Relaxed crystal structures

Sr2Mn2As2O (P-4m2), relaxed in r2SCAN:
{"group": "P-4m2", "cell": {"a": 4.03, "c": 9.288}, "sites": [["Sr", "2g", 0, 0.5, 0.1541], ["Mn", "1c", 0.5, 0.5, 0.5], ["Mn", "1d", 0, 0, 0.5], ["As", "2g", 0, 0.5, 0.6656], ["O", "1a", 0, 0, 0]]}

SrFe2O4 (C2/m), relaxed in r2SCAN:
{"group": "C2/m", "cell": {"a": 5.5, "b": 9.114, "c": 8.031, "beta": 89.85}, "sites": [["Sr", "2a", 0, 0, 0], ["Sr", "2c", 0, 0, 0.5], ["Fe", "8j", 0.9803, 0.3287, 0.2255], ["O", "4g", 0, 0.3051, 0], ["O", "4i", 0.3012, 0, 0.2603], ["O", "8j", 0.8002, 0.1688, 0.2983]]}

Sr2Mn2As2O (Pccm), relaxed in r2SCAN:
{"group": "Pccm", "cell": {"a": 5.819, "b": 9.105, "c": 6.063}, "sites": [["Sr", "4q", 0.1908, 0.1545, 0], ["Mn", "2g", 0, 0.5, 0.25], ["Mn", "2h", 0.5, 0.5, 0.25], ["As", "4q", 0.2598, 0.662, 0], ["O", "2e", 0, 0, 0.25]]}

Sr2Mn2As2O (P21/m), relaxed in r2SCAN:
{"group": "P2_1/m", "cell": {"a": 8.348, "b": 4.099, "c": 9.435, "beta": 93.23}, "sites": [["Sr", "2e", 0.8963, 0.25, 0.1248], ["Sr", "2e", 0.3401, 0.25, 0.1972], ["Mn", "2e", 0.1307, 0.25, 0.5152], ["Mn", "2e", 0.6197, 0.25, 0.4902], ["As", "2e", 0.8777, 0.25, 0.6475], ["As", "2e", 0.3925, 0.25, 0.6709], ["O", "2e", 0.1547, 0.25, 0.0115]]}
